Relaxed crystal structures

TeSO4 (Cc), relaxed in HSE06:
{"group": "Cc", "cell": {"a": 7.829, "b": 12.451, "c": 4.514, "beta": 121.78}, "sites": [["Te", "4a", 0, 0.1108, 0], ["S", "4a", 0.0212, 0.3705, 0.2459], ["O", "4a", 0.0019, 0.2513, 0.3002], ["O", "4a", 0.2071, 0.3708, 0.1829], ["O", "4a", 0.3547, 0.1013, 0.387], ["O", "4a", 0.4815, 0.4521, 0.86]]}

Na2SO3 (P-3), relaxed in HSE06:
{"group": "P-3", "cell": {"a": 5.473, "c": 6.148}, "sites": [["Na", "1a", 0, 0, 0], ["Na", "1b", 0, 0, 0.5], ["Na", "2d", "1/3", "2/3", 0.1654], ["S", "2d", "1/3", "2/3", 0.667], ["O", "6g", 0.1217, 0.3836, 0.7666]]}

K2SO3 (P-3m1), relaxed in HSE06:
{"group": "P-3m1", "cell": {"a": 5.982, "c": 7.037}, "sites": [["K", "1a", 0, 0, 0], ["K", "1b", 0, 0, 0.5], ["K", "2d", "1/3", "2/3", 0.1778], ["S", "2d", "1/3", "2/3", 0.6815], ["O", "6i", 0.1985, 0.8015, 0.7676]]}
